Relaxed structures: F-43m BP(110) on P4/nmm TmOI(001)

6 cells of BP(110) on 6 of TmOI(001), with [1-1-1] along [100]; the film is strained by +4.2% and −1.7% in the plane and −0.4% along its normal. The learned potential PET-MAD placed the film on the substrate, for up to three pairs of terminations. DFT then relaxed up to 6 Å on each side of the interface, with the rest of the substrate held and the rest of the film rigid, and the same atoms of each slab alone.

The strained slab of F-43m BP(110) alone (84 B and 84 P atoms), relaxed in r2SCAN+rVV10:
168
Lattice="7.7054 0 0 0 11.5582 0 0 0 34.56" pbc="T T F"
P 6.565 1.679 6.8
P 1.426 3.606 6.8
P 3.993 5.532 6.801
P 6.562 7.458 6.801
P 1.427 9.387 6.8
P 3.994 11.313 6.799
B 0.692 1.872 7.267
B 3.259 3.799 7.267
B 5.826 5.724 7.267
B 0.688 7.655 7.269
B 3.26 9.579 7.267
B 5.826 11.505 7.268
P 1.504 0.683 8.497
B 3.433 0.733 8.494
P 4.071 2.612 8.497
B 6 2.659 8.494
P 6.64 4.537 8.496
B 0.864 4.587 8.494
P 1.502 6.465 8.495
B 3.432 6.511 8.497
P 4.069 8.39 8.496
B 5.999 8.439 8.495
P 6.638 10.317 8.498
B 0.862 10.364 8.496
B 0.86 1.699 10.106
P 6.628 1.687 10.093
P 1.488 3.611 10.092
B 3.426 3.627 10.106
P 4.06 5.536 10.094
B 5.998 5.554 10.105
B 0.859 7.48 10.105
P 6.627 7.465 10.093
P 1.49 9.389 10.094
B 3.428 9.405 10.107
P 4.057 11.316 10.093
B 5.995 11.335 10.106
P 1.492 0.719 11.695
B 3.435 0.729 11.694
P 4.061 2.646 11.694
B 6.003 2.656 11.695
B 0.867 4.582 11.693
P 6.63 4.573 11.694
P 1.492 6.499 11.693
B 3.434 6.508 11.693
P 4.06 8.424 11.695
B 6.003 8.435 11.694
B 0.866 10.361 11.693
P 6.629 10.352 11.693
B 0.865 1.698 13.291
P 6.628 1.686 13.291
P 1.49 3.612 13.291
B 3.433 3.624 13.291
P 4.059 5.538 13.291
B 6.001 5.551 13.291
B 0.865 7.477 13.291
P 6.628 7.465 13.291
P 1.49 9.391 13.291
B 3.433 9.403 13.291
P 4.059 11.318 13.291
B 6.001 11.33 13.291
P 1.49 0.723 14.886
B 3.433 0.735 14.886
P 4.059 2.649 14.886
B 6.001 2.661 14.886
B 0.865 4.588 14.886
P 6.628 4.575 14.886
P 1.49 6.502 14.886
B 3.433 6.514 14.886
P 4.059 8.428 14.886
B 6.001 8.44 14.886
B 0.865 10.367 14.886
P 6.628 10.354 14.886
B 0.865 1.698 16.481
P 6.628 1.686 16.48
P 1.49 3.612 16.48
B 3.433 3.624 16.481
P 4.059 5.538 16.48
B 6.001 5.551 16.481
B 0.865 7.477 16.481
P 6.628 7.465 16.48
P 1.49 9.391 16.48
B 3.433 9.403 16.481
P 4.059 11.318 16.48
B 6.001 11.33 16.481
P 1.49 0.723 18.075
B 3.433 0.735 18.076
P 4.059 2.649 18.075
B 6.001 2.661 18.076
B 0.865 4.588 18.076
P 6.628 4.575 18.075
P 1.49 6.502 18.075
B 3.433 6.514 18.076
P 4.059 8.428 18.075
B 6.001 8.44 18.076
B 0.865 10.367 18.076
P 6.628 10.354 18.075
B 0.865 1.698 19.67
P 6.628 1.686 19.67
P 1.49 3.612 19.67
B 3.433 3.624 19.67
P 4.059 5.538 19.67
B 6.001 5.551 19.67
B 0.865 7.477 19.67
P 6.628 7.465 19.67
P 1.49 9.391 19.67
B 3.433 9.403 19.67
P 4.059 11.318 19.67
B 6.001 11.33 19.67
P 1.49 0.723 21.265
B 3.433 0.735 21.265
P 4.059 2.649 21.265
B 6.001 2.661 21.265
B 0.865 4.588 21.265
P 6.628 4.575 21.265
P 1.49 6.502 21.265
B 3.433 6.514 21.265
P 4.059 8.428 21.265
B 6.001 8.44 21.265
B 0.865 10.367 21.265
P 6.628 10.354 21.265
B 0.865 1.698 22.86
P 6.628 1.686 22.86
P 1.49 3.612 22.86
B 3.433 3.624 22.86
P 4.059 5.538 22.86
B 6.001 5.551 22.86
B 0.865 7.477 22.86
P 6.628 7.465 22.86
P 1.49 9.391 22.86
B 3.433 9.403 22.86
P 4.059 11.318 22.86
B 6.001 11.33 22.86
B 3.432 0.737 24.448
B 6.001 2.663 24.448
B 0.864 4.59 24.448
B 3.432 6.516 24.448
B 6.001 8.443 24.448
B 0.864 10.369 24.448
P 1.489 0.724 24.456
P 4.058 2.651 24.456
P 6.626 4.577 24.456
P 1.489 6.503 24.456
P 4.058 8.43 24.456
P 6.626 10.356 24.456
P 6.643 1.648 26.052
B 0.868 1.694 26.066
P 1.506 3.575 26.052
B 3.436 3.62 26.066
P 4.074 5.501 26.052
B 6.005 5.546 26.066
P 6.643 7.427 26.052
B 0.868 7.473 26.066
P 1.506 9.354 26.052
B 3.436 9.399 26.066
P 4.074 11.28 26.052
B 6.005 11.326 26.066
B 3.272 0.907 27.292
B 5.84 2.833 27.292
B 0.703 4.76 27.292
B 3.272 6.686 27.292
B 5.84 8.612 27.292
B 0.703 10.539 27.292
P 1.439 0.712 27.756
P 4.008 2.639 27.756
P 6.576 4.565 27.756
P 1.439 6.491 27.756
P 4.008 8.418 27.756
P 6.576 10.344 27.756
